Relaxed surfaces of Nb2Sc2AlBrC2 (P63/mmc)

Miller indices refer to the conventional cell with roughly a = 3.3 Å, c = 27.0 Å. A slab's termination, or an adsorbate's site, needn't be the most stable one. Unless it was free, the lattice is the bulk crystal's, which may come from another functional.

A (0001) slab (4 Al, 4 Br, 8 C, 8 Nb and 8 Sc atoms), relaxed in r2SCAN:
32
Lattice="3.2633 0 0 0 5.6522 0 0 0 41.7943" pbc="T T F"
Br 0 0.075 7.579
Sc 0 1.864 9.608
Sc 1.632 4.723 9.563
C 1.632 0.936 10.807
C 0 3.767 10.791
Nb 1.632 2.829 12.004
Nb 0 5.641 12.009
Al 0 1.889 14.163
Al 1.632 4.701 14.169
Nb 1.632 2.823 16.342
Nb 0 5.651 16.341
C 1.632 0.94 17.556
C 0 3.766 17.556
Sc 0 1.882 18.717
Sc 1.632 4.709 18.717
Br 0 0 20.897
Br 1.632 2.826 20.898
Sc 1.632 0.944 23.078
Sc 0 3.77 23.078
C 0 1.886 24.238
C 1.632 4.712 24.238
Nb 0 0.003 25.452
Nb 1.632 2.827 25.453
Al 1.632 0.937 27.631
Al 0 3.777 27.626
Nb 1.632 2.837 29.785
Nb 0 5.649 29.79
C 0 1.89 30.988
C 1.632 4.712 31.004
Sc 1.632 0.963 32.186
Sc 0 3.756 32.231
Br 1.632 2.751 34.215

A (10-12) slab (8 Al, 8 Br, 16 C, 16 Nb and 16 Sc atoms), relaxed in r2SCAN with the first 28 atoms held:
64
Lattice="3.2633 0 0 0 27.4819 0 0 0 27.8066" pbc="T T F"
Nb 1.632 6.953 11.583
Nb 0 20.694 11.583
Sc 0 13.744 12.047
Al 0 4.642 12.059
C 1.632 1.136 12.285
Br 1.632 11.416 12.52
Br 0 25.157 12.52
C 1.632 21.696 12.756
Sc 0 9.088 12.994
Al 0 18.19 12.981
Nb 0 2.138 13.458
Nb 1.632 15.879 13.458
C 1.632 7.761 13.678
Sc 0 22.635 13.916
Sc 1.632 27.098 13.891
C 0 14.49 14.129
Nb 0 6.372 14.348
Nb 1.632 20.113 14.348
Al 1.632 4.061 14.825
Sc 1.632 13.163 14.813
C 0 0.555 15.051
Br 0 10.835 15.286
Br 1.632 24.576 15.286
C 0 21.114 15.521
Al 1.632 17.608 15.747
Sc 1.632 8.506 15.759
Nb 1.632 1.556 16.224
Nb 0 15.297 16.224
Al 0 19.255 7.659
Sc 1.632 1.242 8.334
Nb 1.632 17.111 8.323
C 0 15.731 8.591
Nb 1.632 20.993 9.079
Br 0 11.879 9.17
Sc 1.632 14.334 9.184
Br 1.632 26.193 9.295
C 0 1.983 9.55
C 0 22.173 9.874
Sc 1.632 9.584 10.199
Al 1.632 18.673 10.538
Nb 1.632 2.75 10.849
C 0 8.262 10.821
Nb 0 16.391 10.798
Sc 0 0.23 11.035
Sc 1.632 23.198 10.988
C 1.632 15.006 11.35
C 0 7.245 16.456
Sc 1.632 22.021 16.771
Sc 0 26.534 16.819
Nb 1.632 5.859 17.009
C 1.632 13.988 16.985
Nb 0 19.501 16.958
Al 0 3.578 17.268
Sc 0 12.666 17.608
C 1.632 0.078 17.933
C 1.632 20.267 18.256
Br 0 23.539 18.511
Sc 0 7.917 18.622
Br 1.632 10.372 18.637
Nb 0 1.257 18.727
C 1.632 6.519 19.216
Nb 0 5.14 19.483
Sc 0 21.008 19.472
Al 1.632 2.995 20.147

A (11-20) slab (14 Al, 14 Br, 28 C, 28 Nb and 28 Sc atoms), relaxed in r2SCAN:
112
Lattice="5.6522 0 0 0 26.8943 0 0 0 24.69" pbc="T T F"
Br 0 0 6.736
Br 0 13.447 6.736
Sc 1.85 2.787 7.12
Sc 1.85 10.66 7.12
Sc 3.802 16.234 7.12
Sc 3.802 24.107 7.12
C 3.771 3.572 7.579
C 3.771 9.875 7.579
C 1.881 17.019 7.579
C 1.881 23.322 7.579
Nb 5.425 4.753 7.839
Nb 5.425 8.694 7.839
Nb 0.227 18.2 7.839
Nb 0.227 22.141 7.839
Al 1.668 6.724 7.934
Al 3.984 20.171 7.934
Br 2.826 0 8.654
Br 2.826 13.447 8.654
Sc 4.692 2.123 8.892
Sc 4.692 11.324 8.892
Sc 0.96 15.57 8.892
Sc 0.96 24.772 8.892
C 0.914 3.326 9.028
C 0.914 10.121 9.028
C 4.739 16.773 9.028
C 4.739 23.568 9.028
Nb 2.796 4.532 9.248
Nb 2.796 8.915 9.248
Nb 2.856 17.979 9.248
Nb 2.856 22.363 9.248
Al 4.584 6.724 9.491
Al 1.069 20.171 9.491
Br 0 0 10.544
Br 0 13.447 10.544
Sc 1.862 2.084 10.611
Sc 1.862 11.363 10.611
Sc 3.79 15.531 10.611
Sc 3.79 24.81 10.611
C 3.759 3.189 10.702
C 3.759 10.258 10.702
C 1.893 16.636 10.702
C 1.893 23.706 10.702
Nb 5.614 4.421 10.784
Nb 5.614 9.027 10.784
Nb 0.039 17.868 10.784
Nb 0.039 22.474 10.784
Al 1.758 6.724 10.879
Al 3.894 20.171 10.879
Br 2.826 0 12.345
Sc 4.694 2.05 12.345
C 0.96 3.168 12.345
Nb 2.781 4.43 12.345
Al 4.671 6.724 12.345
Nb 2.781 9.017 12.345
C 0.96 10.279 12.345
Sc 4.694 11.397 12.345
Br 2.826 13.447 12.345
Sc 0.958 15.497 12.345
C 4.692 16.615 12.345
Nb 2.871 17.878 12.345
Al 0.981 20.171 12.345
Nb 2.871 22.464 12.345
C 4.692 23.726 12.345
Sc 0.958 24.844 12.345
Al 1.758 6.724 13.811
Al 3.894 20.171 13.811
Nb 5.614 4.421 13.906
Nb 5.614 9.027 13.906
Nb 0.039 17.868 13.906
Nb 0.039 22.474 13.906
C 3.759 3.189 13.988
C 3.759 10.258 13.988
C 1.893 16.636 13.988
C 1.893 23.706 13.988
Br 0 0 14.146
Sc 1.862 2.084 14.079
Sc 1.862 11.363 14.079
Br 0 13.447 14.146
Sc 3.79 15.531 14.079
Sc 3.79 24.81 14.079
Al 4.584 6.724 15.199
Al 1.069 20.171 15.199
Nb 2.796 4.532 15.442
Nb 2.796 8.915 15.442
Nb 2.856 17.979 15.442
Nb 2.856 22.363 15.442
C 0.914 3.326 15.662
C 0.914 10.121 15.662
C 4.739 16.773 15.662
C 4.739 23.568 15.662
Sc 4.692 2.123 15.798
Sc 4.692 11.324 15.798
Sc 0.96 15.57 15.798
Sc 0.96 24.772 15.798
Br 2.826 0 16.036
Br 2.826 13.447 16.036
Al 1.668 6.724 16.756
Al 3.984 20.171 16.756
Nb 5.425 4.753 16.851
Nb 5.425 8.694 16.851
Nb 0.227 18.2 16.851
Nb 0.227 22.141 16.851
C 3.771 3.572 17.111
C 3.771 9.875 17.111
C 1.881 17.019 17.111
C 1.881 23.322 17.111
Sc 1.85 2.787 17.57
Sc 1.85 10.66 17.57
Sc 3.802 16.234 17.57
Sc 3.802 24.107 17.57
Br 0 0 17.954
Br 0 13.447 17.954

A (10-13) slab (8 Al, 8 Br, 16 C, 16 Nb and 16 Sc atoms), relaxed in r2SCAN with the first 30 atoms held:
64
Lattice="3.2633 0 0 1.6317 28.1991 0 0 0 27.2771" pbc="T T F"
C 3.263 21.333 11.411
Nb 1.632 5.927 11.493
Nb 3.263 15.475 11.54
Br 1.632 24.8 11.516
C 1.632 0.069 11.622
Al 3.263 3.58 11.741
C 1.632 14.027 12.071
Sc 3.263 12.639 12.621
Sc 1.632 22.153 12.658
Nb 3.263 19.601 12.841
Nb 3.263 0.95 12.887
Br 1.632 10.276 12.864
Sc 3.263 7.912 13.107
Sc 3.263 26.597 13.071
C 1.632 6.525 13.657
Al 3.263 16.972 13.987
C 1.632 20.483 14.106
Nb 3.263 5.077 14.188
Nb 1.632 14.625 14.235
Br 3.263 23.951 14.212
C 1.632 27.418 14.317
Al 1.632 2.73 14.436
C 3.263 13.177 14.766
Sc 1.632 11.79 15.317
Sc 3.263 21.304 15.353
Nb 1.632 18.752 15.536
Nb 1.632 0.101 15.583
Br 3.263 9.426 15.559
Sc 1.632 7.063 15.802
Sc 1.632 25.748 15.766
Sc 1.632 0.563 7.697
Nb 3.263 20.963 7.833
Br 3.263 26.144 8.408
C 1.632 22.021 8.616
C 3.263 1.177 8.984
Al 3.263 18.431 8.975
Nb 1.632 16.205 9.134
C 3.263 14.82 9.336
Br 3.263 11.009 9.551
Sc 3.263 22.972 9.806
Sc 1.632 13.417 9.869
Nb 1.632 1.814 10.35
Nb 1.632 20.407 10.252
Sc 1.632 27.488 10.29
Sc 1.632 8.671 10.372
C 3.263 7.298 10.864
Al 1.632 17.804 11.417
C 3.263 5.732 16.373
Al 1.632 16.122 16.6
Al 3.263 1.991 16.833
Nb 1.632 4.295 16.789
Nb 3.263 13.724 16.834
C 3.263 19.515 16.8
C 3.263 26.614 17.053
Br 1.632 22.685 17.242
C 1.632 12.385 17.549
Sc 3.263 11.019 18.042
Nb 1.632 27.678 17.993
Sc 1.632 20.117 18.066
Sc 3.263 6.182 18.597
Br 1.632 8.616 18.845
C 1.632 4.732 19.054
Nb 3.263 3.334 19.177
Al 1.632 1.105 19.563

A (11-24) slab (14 Al, 14 Br, 28 C, 28 Nb and 28 Sc atoms), relaxed in r2SCAN with the first 44 atoms held:
112
Lattice="5.6522 0 0 0 27.6749 0 0 0 26.5563" pbc="T T F"
Nb 0 3.662 11.182
Sc 4.71 10.563 11.178
Nb 0 17.499 11.182
Sc 0.942 24.401 11.178
Al 1.884 5.764 11.692
Br 2.826 12.683 11.692
Al 3.768 19.602 11.692
Br 2.826 26.521 11.692
Sc 4.71 0.965 12.207
Nb 0 7.867 12.203
Sc 0.942 14.803 12.207
Nb 0 21.704 12.203
C 0.942 2.09 12.48
C 3.768 9.054 12.491
C 4.71 15.928 12.48
C 1.884 22.891 12.491
Nb 2.826 3.277 12.768
Sc 1.884 10.179 12.764
Nb 2.826 17.115 12.768
Sc 3.768 24.016 12.764
Al 4.71 5.38 13.278
Br 0 12.298 13.278
Al 0.942 19.217 13.278
Br 0 26.136 13.278
Sc 1.884 0.581 13.793
Nb 2.826 7.482 13.788
Sc 3.768 14.418 13.793
Nb 2.826 21.319 13.788
C 3.768 1.705 14.066
C 0.942 8.669 14.076
C 1.884 15.543 14.066
C 4.71 22.506 14.076
Sc 4.71 9.794 14.349
Sc 0.942 23.631 14.349
Nb 0 2.892 14.354
Nb 0 16.73 14.354
Al 1.884 4.995 14.864
Br 2.826 11.913 14.864
Al 3.768 18.832 14.864
Br 2.826 25.751 14.864
Sc 4.71 0.196 15.378
Nb 0 7.097 15.374
Sc 0.942 14.033 15.378
Nb 0 20.935 15.374
Sc 1.986 2.825 7.278
Sc 3.666 16.663 7.278
Br 2.775 0.21 7.636
Br 2.877 14.047 7.636
C 3.844 3.502 7.9
C 1.808 17.339 7.9
Nb 5.492 4.568 8.375
Nb 0.16 18.406 8.375
Sc 4.688 1.791 8.934
Al 1.705 6.488 8.875
Sc 0.964 15.628 8.934
Al 3.948 20.325 8.875
C 0.944 2.938 9.246
Sc 1.903 10.492 9.154
C 4.708 16.776 9.246
Sc 3.749 24.33 9.154
Nb 5.467 8.437 9.316
Nb 0.185 22.275 9.316
C 3.815 9.647 9.429
C 1.837 23.485 9.429
Nb 2.83 4.06 9.721
Br 0.03 13.108 9.716
Nb 2.822 17.897 9.721
Br 5.622 26.946 9.716
Al 4.593 6.11 10.364
Al 1.059 19.947 10.364
Sc 1.848 1.354 10.508
Sc 3.804 15.191 10.508
Nb 2.819 8.236 10.719
Nb 2.833 22.073 10.719
C 3.761 2.443 10.875
C 0.954 9.449 10.863
C 1.891 16.281 10.875
C 4.698 23.287 10.863
C 0.954 1.31 15.693
C 3.761 8.316 15.682
C 4.698 15.148 15.693
C 1.891 22.153 15.682
Nb 2.819 2.523 15.838
Nb 2.833 16.361 15.838
Sc 1.848 9.405 16.048
Sc 3.804 23.243 16.048
Al 4.593 4.649 16.192
Al 1.059 18.487 16.192
Nb 2.83 6.7 16.835
Br 5.622 11.488 16.84
Nb 2.822 20.537 16.835
Br 0.03 25.326 16.84
C 3.815 1.112 17.127
C 1.837 14.949 17.127
Nb 5.467 2.322 17.24
Nb 0.185 16.159 17.24
C 0.944 7.821 17.31
C 4.708 21.658 17.31
Sc 1.903 0.267 17.402
Sc 3.749 14.104 17.402
Sc 4.688 8.968 17.622
Sc 0.964 22.806 17.622
Al 1.705 4.271 17.682
Al 3.948 18.109 17.682
Nb 5.492 6.191 18.182
Nb 0.16 20.028 18.182
C 3.844 7.257 18.657
C 1.808 21.095 18.657
Br 2.775 10.55 18.92
Br 2.877 24.387 18.92
Sc 1.986 7.934 19.278
Sc 3.666 21.771 19.278

A (10-10) slab (8 Al, 8 Br, 16 C, 16 Nb and 16 Sc atoms), relaxed in r2SCAN with the first 40 atoms held:
64
Lattice="3.2633 0 0 0 26.8943 0 0 0 30.9147" pbc="T T F"
Sc 1.632 2.181 12.16
Sc 1.632 11.266 12.16
C 1.632 16.786 12.16
C 1.632 23.555 12.16
C 0 3.339 13.102
C 0 10.108 13.102
Sc 0 15.628 13.102
Al 0 20.171 13.102
Sc 0 24.713 13.102
Br 1.632 0 14.044
Nb 1.632 4.56 14.044
Nb 1.632 8.887 14.044
Br 1.632 13.447 14.044
Nb 1.632 18.007 14.044
Nb 1.632 22.334 14.044
Sc 0 2.181 14.986
Al 0 6.724 14.986
Sc 0 11.266 14.986
C 0 16.786 14.986
C 0 23.555 14.986
C 1.632 3.339 15.928
C 1.632 10.108 15.928
Sc 1.632 15.628 15.928
Al 1.632 20.171 15.928
Sc 1.632 24.713 15.928
Br 0 0 16.87
Nb 0 4.56 16.87
Nb 0 8.887 16.87
Br 0 13.447 16.87
Nb 0 18.007 16.87
Nb 0 22.334 16.87
Sc 1.632 2.181 17.812
Al 1.632 6.724 17.812
Sc 1.632 11.266 17.812
C 1.632 16.786 17.812
C 1.632 23.555 17.812
C 0 3.339 18.754
C 0 10.108 18.754
Sc 0 15.628 18.754
Sc 0 24.713 18.754
Al 0 20.171 7.67
Nb 1.632 18.217 8.769
Nb 1.632 22.125 8.769
C 0 16.918 9.311
C 0 23.424 9.311
Sc 1.632 15.672 10.175
Sc 1.632 24.669 10.175
Al 1.632 20.171 10.641
Br 0 0.182 10.676
Br 0 13.265 10.676
Nb 0 17.994 11.339
Nb 0 22.347 11.339
Nb 1.632 4.547 19.575
Nb 1.632 8.9 19.575
Br 1.632 13.629 20.239
Br 1.632 26.712 20.239
Al 0 6.724 20.274
Sc 0 2.225 20.739
Sc 0 11.222 20.739
C 1.632 3.47 21.603
C 1.632 9.977 21.603
Nb 0 4.77 22.146
Nb 0 8.678 22.146
Al 1.632 6.724 23.245

A (10-10) slab (12 Al, 12 Br, 24 C, 24 Nb and 24 Sc atoms), relaxed in r2SCAN with the first 42 atoms held:
96
Lattice="3.2633 0 0 0 26.8943 0 0 0 36.5669" pbc="T T F"
Sc 0 2.181 14.986
Al 0 6.724 14.986
Sc 0 11.266 14.986
C 0 16.786 14.986
C 0 23.555 14.986
C 1.632 3.339 15.928
C 1.632 10.108 15.928
Sc 1.632 15.628 15.928
Al 1.632 20.171 15.928
Sc 1.632 24.713 15.928
Br 0 0 16.87
Nb 0 4.56 16.87
Nb 0 8.887 16.87
Br 0 13.447 16.87
Nb 0 18.007 16.87
Nb 0 22.334 16.87
Sc 1.632 2.181 17.812
Al 1.632 6.724 17.812
Sc 1.632 11.266 17.812
C 1.632 16.786 17.812
C 1.632 23.555 17.812
C 0 3.339 18.754
C 0 10.108 18.754
Sc 0 15.628 18.754
Al 0 20.171 18.754
Sc 0 24.713 18.754
Br 1.632 0 19.697
Nb 1.632 4.56 19.697
Nb 1.632 8.887 19.697
Br 1.632 13.447 19.697
Nb 1.632 18.007 19.697
Nb 1.632 22.334 19.697
Sc 0 2.181 20.639
Al 0 6.724 20.639
Sc 0 11.266 20.639
C 0 16.786 20.639
C 0 23.555 20.639
C 1.632 3.339 21.581
C 1.632 10.108 21.581
Sc 1.632 15.628 21.581
Al 1.632 20.171 21.581
Sc 1.632 24.713 21.581
Al 0 20.171 7.762
Nb 1.632 18.221 8.851
Nb 1.632 22.12 8.851
C 0 16.907 9.366
C 0 23.435 9.366
Sc 1.632 15.625 10.182
Sc 1.632 24.716 10.182
Br 0 0.269 10.527
Br 0 13.178 10.527
Al 1.632 20.171 10.752
Nb 0 17.944 11.41
Nb 0 22.397 11.41
Sc 1.632 2.345 12.085
Sc 1.632 11.102 12.085
C 1.632 16.678 12.199
C 1.632 23.664 12.199
C 0 3.44 13.038
C 0 10.007 13.038
Sc 0 15.548 13.113
Sc 0 24.794 13.113
Al 0 20.171 13.205
Br 1.632 0.122 13.793
Br 1.632 13.325 13.793
Nb 1.632 4.509 14.127
Nb 1.632 8.938 14.127
Nb 1.632 17.976 14.087
Nb 1.632 22.366 14.087
Nb 0 17.956 22.44
Nb 0 22.385 22.44
Nb 0 4.529 22.48
Nb 0 8.919 22.48
Br 0 13.569 22.774
Br 0 26.773 22.774
Al 1.632 6.724 23.362
Sc 1.632 2.1 23.454
Sc 1.632 11.347 23.454
C 1.632 16.887 23.529
C 1.632 23.454 23.529
C 0 3.231 24.368
C 0 10.216 24.368
Sc 0 15.792 24.482
Sc 0 24.549 24.482
Nb 1.632 4.497 25.157
Nb 1.632 8.95 25.157
Al 0 6.724 25.815
Br 1.632 13.716 26.04
Br 1.632 26.625 26.04
Sc 0 2.178 26.385
Sc 0 11.269 26.385
C 1.632 3.46 27.201
C 1.632 9.987 27.201
Nb 0 4.774 27.716
Nb 0 8.673 27.716
Al 1.632 6.724 28.804

A (10-11) slab (8 Al, 8 Br, 16 C, 16 Nb and 16 Sc atoms), relaxed in r2SCAN with the first 35 atoms held:
64
Lattice="3.2633 0 0 1.6317 27.0424 0 0 0 29.4216" pbc="T T F"
C 1.632 16.005 11.781
Br 3.263 26.156 11.9
C 3.263 9.265 12.02
Nb 1.632 3.649 12.377
C 1.632 22.737 12.488
Sc 3.263 14.755 12.597
Nb 1.632 7.952 12.829
Sc 3.263 1.185 13.065
Al 3.263 19.273 13.071
Br 1.632 12.487 13.306
Al 3.263 5.702 13.54
Sc 3.263 23.79 13.546
Nb 1.632 17.023 13.782
Sc 3.263 10.22 14.014
C 1.632 2.238 14.123
Nb 1.632 21.326 14.234
C 3.263 15.71 14.591
Br 1.632 25.861 14.711
C 1.632 8.97 14.83
Nb 3.263 3.354 15.187
C 3.263 22.442 15.299
Sc 1.632 14.46 15.407
Nb 3.263 7.657 15.64
Sc 1.632 0.889 15.876
Al 1.632 18.977 15.882
Br 3.263 12.192 16.116
Al 1.632 5.407 16.35
Sc 1.632 23.495 16.357
Nb 3.263 16.727 16.593
Sc 1.632 9.924 16.825
C 3.263 1.942 16.934
Nb 3.263 21.03 17.045
C 1.632 15.414 17.402
Br 3.263 25.566 17.521
C 3.263 8.675 17.641
Al 3.263 19.832 7.67
Nb 1.632 17.773 8.559
C 3.263 16.425 8.963
Nb 1.632 21.664 8.961
C 3.263 22.898 9.636
Sc 1.632 15.096 9.694
Br 3.263 12.654 9.951
Sc 1.632 1.73 10.148
Al 1.632 19.529 10.622
Sc 1.632 24.048 10.616
Nb 3.263 17.292 11.091
Sc 1.632 10.48 11.224
C 3.263 2.668 11.255
Nb 3.263 21.623 11.544
Nb 1.632 3.052 17.88
C 1.632 22.043 18.142
Sc 3.263 14.2 18.198
Nb 1.632 7.387 18.33
Sc 3.263 0.613 18.831
Al 3.263 5.148 18.799
Sc 3.263 23.065 19.245
Br 1.632 12.023 19.47
Sc 3.263 9.582 19.728
C 1.632 1.78 19.789
Nb 3.263 3.016 20.461
C 1.632 8.252 20.459
Br 1.632 24.505 20.815
Nb 3.263 6.904 20.862
Al 1.632 4.847 21.753

A (11-23) slab (14 Al, 14 Br, 28 C, 28 Nb and 28 Sc atoms), relaxed in r2SCAN with the first 43 atoms held:
112
Lattice="5.6522 0 0 2.8261 27.3362 0 0 0 26.9611" pbc="T T F"
Al 1.884 6.031 11.474
Sc 6.594 15.084 11.463
Sc 3.768 24.314 11.485
C 4.71 16.223 11.67
Nb 5.652 8.159 11.861
Nb 2.826 17.424 11.889
Br 5.652 26.46 11.875
C 3.768 9.361 12.08
Sc 4.71 1.269 12.266
Sc 1.884 10.499 12.287
Al 6.594 19.553 12.277
C 0.942 2.408 12.473
Nb 2.826 3.61 12.692
Br 5.652 12.645 12.678
Nb 2.826 21.681 12.664
C 4.71 22.883 12.883
Al 4.71 5.738 13.079
Sc 3.768 14.791 13.069
Sc 6.594 24.021 13.09
C 1.884 15.93 13.276
Nb 2.826 7.867 13.467
Nb 5.652 17.132 13.494
Br 2.826 26.167 13.481
C 0.942 9.068 13.685
Sc 1.884 0.977 13.871
Sc 4.71 10.207 13.893
Al 3.768 19.26 13.882
C 3.768 2.116 14.078
Nb 5.652 3.318 14.297
Br 2.826 12.353 14.283
Nb 5.652 21.389 14.269
C 7.536 22.59 14.488
Al 1.884 5.446 14.685
Sc 6.594 14.499 14.674
Sc 3.768 23.729 14.695
C 4.71 15.638 14.881
Nb 5.652 7.575 15.072
Nb 2.826 16.84 15.1
Br 5.652 25.875 15.086
C 3.768 8.776 15.291
Sc 4.71 0.685 15.476
Sc 1.884 9.915 15.498
Al 6.594 18.968 15.487
Sc 2.001 2.873 7.244
Br 2.777 0.271 7.737
C 3.864 3.569 7.836
Sc 6.498 16.311 8.055
Nb 5.513 4.655 8.267
Br 5.691 13.632 8.508
Al 1.764 6.578 8.567
Sc 1.905 10.445 8.572
C 4.632 17.016 8.632
Sc 4.698 1.906 8.951
Nb 5.489 8.483 8.951
C 3.836 9.707 8.955
Nb 2.976 18.119 9.035
C 0.95 3.065 9.212
Al 6.785 20.097 9.43
Sc 6.578 24.131 9.472
Nb 2.834 4.205 9.627
Nb 3.011 22.087 9.746
Sc 3.787 15.409 9.782
C 4.664 23.299 9.792
Br 2.795 26.757 9.866
C 1.867 16.545 10.023
Al 4.605 6.261 10.19
Nb 2.826 8.418 10.368
C 6.614 9.644 10.418
Nb 5.654 17.723 10.402
Sc 1.856 1.542 10.543
Sc 4.715 10.787 10.588
Br 2.791 12.923 10.641
C 3.761 2.65 10.854
Al 3.883 19.816 10.908
Nb 5.657 3.845 11.142
Nb 5.658 21.961 11.16
C 7.524 23.182 11.234
C 0.95 1.816 15.728
Nb 2.815 3.033 15.799
Nb 2.823 21.149 15.824
Al 4.574 5.177 16.038
C 4.717 22.346 16.106
Br 5.685 12.085 16.152
Sc 3.75 14.168 16.364
Sc 6.623 23.456 16.414
C 1.863 15.335 16.541
Nb 2.829 7.294 16.576
Nb 5.647 16.557 16.604
Al 3.872 18.722 16.8
C 0.947 8.453 16.934
Br 2.856 25.579 17.09
C 3.805 1.696 17.168
Nb 5.456 2.906 17.221
Sc 4.73 9.631 17.279
Nb 5.645 20.795 17.336
Sc 1.893 0.856 17.484
Al 1.654 4.915 17.48
C 7.529 21.937 17.75
Nb 5.446 6.871 17.901
Br 2.82 11.552 17.942
C 4.649 15.247 17.994
Nb 2.992 16.469 18.01
Sc 3.782 23.097 18.007
C 3.809 7.988 18.329
Sc 6.548 14.397 18.311
Al 6.737 18.417 18.358
Nb 2.97 20.353 18.704
Sc 1.919 8.905 18.846
C 4.619 21.44 19.127
Br 5.702 24.739 19.212
Sc 6.48 22.142 19.715
Br 5.751 10.524 19.946

A (11-22) slab (14 Al, 14 Br, 28 C, 28 Nb and 28 Sc atoms), relaxed in r2SCAN with the first 46 atoms held:
112
Lattice="5.6522 0 0 0 27.0916 0 0 0 27.3327" pbc="T T F"
Nb 0 8.429 11.497
Nb 2.826 21.975 11.497
C 3.768 9.642 11.644
C 4.71 23.187 11.644
Sc 1.884 10.791 11.784
Sc 0.942 24.337 11.784
Br 0 12.956 12.047
Br 2.826 26.502 12.047
Sc 4.71 1.576 12.309
Sc 3.768 15.122 12.309
C 0.942 2.725 12.449
C 1.884 16.271 12.449
Nb 2.826 3.937 12.596
Nb 0 17.483 12.596
Al 4.71 6.085 12.856
Al 3.768 19.631 12.856
Nb 2.826 8.233 13.117
Nb 0 21.778 13.117
C 0.942 9.445 13.264
C 1.884 22.991 13.264
Sc 4.71 10.594 13.404
Sc 3.768 24.14 13.404
Br 2.826 12.76 13.666
Br 0 26.305 13.666
Sc 1.884 1.379 13.929
Sc 0.942 14.925 13.929
C 3.768 2.528 14.069
C 4.71 16.074 14.069
Nb 0 3.741 14.216
Nb 2.826 17.287 14.216
Al 1.884 5.888 14.476
Al 0.942 19.434 14.476
Nb 0 8.036 14.737
Nb 2.826 21.582 14.737
C 3.768 9.249 14.884
C 4.71 22.794 14.884
Sc 1.884 10.398 15.023
Sc 0.942 23.944 15.023
Br 0 12.563 15.286
Br 2.826 26.109 15.286
Sc 4.71 1.183 15.549
Sc 3.768 14.728 15.549
C 0.942 2.332 15.688
C 1.884 15.878 15.688
Nb 2.826 3.544 15.835
Nb 0 17.09 15.835
Sc 1.974 2.898 7.21
C 3.827 3.63 7.772
Br 2.759 0.325 7.852
Nb 5.486 4.724 8.119
Br 5.496 13.978 8.106
Sc 1.93 10.626 8.182
Al 1.723 6.651 8.366
C 3.821 9.801 8.527
Nb 5.476 8.598 8.582
Sc 3.815 16.116 8.813
Sc 4.674 2.027 8.964
C 0.931 3.193 9.161
C 1.863 16.835 9.356
Nb 2.807 4.365 9.529
Nb 0.218 17.992 9.699
Sc 3.772 24.106 9.834
Al 4.593 6.438 9.945
Nb 2.817 8.583 10.009
C 0.949 9.823 9.984
Br 2.73 13.02 9.977
Al 4.011 19.973 9.989
Br 5.611 26.678 10.02
Sc 4.702 11.001 10.08
C 1.837 23.256 10.121
Nb 0.173 22.038 10.166
Sc 0.928 15.292 10.536
Sc 1.842 1.747 10.571
C 3.743 2.873 10.825
C 4.713 16.482 10.79
Nb 5.639 4.075 11.04
Nb 2.835 17.661 11.078
Al 1.775 6.261 11.365
Al 1.06 19.817 11.459
Al 4.592 5.702 15.874
Al 3.878 19.258 15.967
Nb 2.817 7.858 16.255
Nb 0.013 21.444 16.293
C 0.94 9.037 16.543
C 1.909 22.647 16.507
Sc 4.724 10.227 16.797
Sc 3.811 23.772 16.761
C 3.816 2.263 17.211
Nb 5.479 3.481 17.167
Al 1.641 5.546 17.343
Sc 0.95 14.518 17.253
C 4.703 15.696 17.348
Nb 2.836 16.936 17.324
Br 0.041 25.932 17.313
Br 2.923 12.499 17.355
Al 1.059 19.081 17.388
Sc 1.88 1.413 17.499
Nb 5.435 7.527 17.633
Nb 2.846 21.154 17.803
C 3.789 8.684 17.976
C 4.721 22.326 18.172
Sc 0.979 23.493 18.368
Sc 1.837 9.404 18.52
C 1.832 15.718 18.806
Nb 0.177 16.921 18.751
Al 3.93 18.869 18.967
Br 0.157 11.542 19.227
Sc 3.723 14.893 19.151
Nb 0.166 20.795 19.213
Br 2.893 25.195 19.481
C 1.825 21.89 19.561
Sc 3.678 22.621 20.123
